Relaxed structures: I4/mmm Th2N2Te(101) on P42/mnm SnO2(110)

3 cells of Th2N2Te(101) on 4 of SnO2(110), with [13-1] along [1-12]; the film is strained by +4.3% and −2.0% in the plane and +0.3% along its normal. The learned potential PET-MAD placed the film on the substrate, for up to three pairs of terminations. DFT then relaxed up to 6 Å on each side of the interface, with the rest of the substrate held and the rest of the film rigid, and the same atoms of each slab alone.

The strained slab of I4/mmm Th2N2Te(101) alone (30 N, 15 Te and 30 Th atoms), relaxed in r2SCAN+rVV10:
75
Lattice="6.4097 6.7203 0 -6.4097 6.7203 0 0 0 32" pbc="T T F"
Th -2.169 5.113 7.116
Th 2.104 5.113 7.116
Th -0.032 11.833 7.116
N -4.305 5.991 7.242
N -0.032 5.991 7.242
N 4.241 5.991 7.242
Te -0.031 2.705 8.183
Te -2.168 9.425 8.183
Te 2.105 9.425 8.183
N -2.168 5.817 9.168
N 2.105 5.817 9.168
N -0.032 12.537 9.168
Th -4.305 6.876 9.369
Th -0.032 6.876 9.369
Th 4.241 6.876 9.369
Th -2.168 4.18 10.841
Th 2.105 4.18 10.841
Th -0.032 10.9 10.841
N -4.305 5.263 11.102
N -0.032 5.263 11.102
N 4.241 5.263 11.102
Te -0.031 1.664 12.077
Te -2.167 8.385 12.077
Te 2.106 8.385 12.077
N -2.167 4.75 13.062
N 2.106 4.75 13.062
N -0.031 11.47 13.062
Th -4.306 5.757 13.387
Th -0.033 5.757 13.387
Th 4.24 5.757 13.387
Th -2.164 3.107 14.694
Th 2.109 3.107 14.694
Th -0.028 9.828 14.694
N -0.033 4.109 15.014
N -2.17 10.829 15.014
N 2.103 10.829 15.014
Te -0.031 0.465 15.998
Te -2.167 7.185 15.998
Te 2.106 7.185 15.998
N -2.167 3.55 16.984
N 2.106 3.55 16.984
N -0.031 10.271 16.984
Th -4.306 4.558 17.309
Th -0.033 4.558 17.309
Th 4.24 4.558 17.309
Th -4.301 8.628 18.616
Th -0.028 8.628 18.616
Th 4.245 8.628 18.616
N -0.033 2.909 18.936
N -2.17 9.63 18.936
N 2.103 9.63 18.936
Te -2.167 5.986 19.92
Te 2.106 5.986 19.92
Te -0.03 12.706 19.92
N -2.165 2.424 20.892
N 2.108 2.424 20.892
N -0.028 9.144 20.892
Th -0.037 3.497 21.119
Th -2.174 10.217 21.119
Th 2.099 10.217 21.119
Th -4.301 7.552 22.653
Th -0.028 7.552 22.653
Th 4.245 7.552 22.653
N -0.029 1.91 22.844
N -2.165 8.63 22.844
N 2.108 8.63 22.844
Te -2.151 5.088 23.915
Te 2.123 5.088 23.915
Te -0.014 11.808 23.915
N -4.303 8.454 24.77
N -0.03 8.454 24.77
N 4.243 8.454 24.77
Th -0.029 2.596 24.877
Th -2.166 9.316 24.877
Th 2.107 9.316 24.877
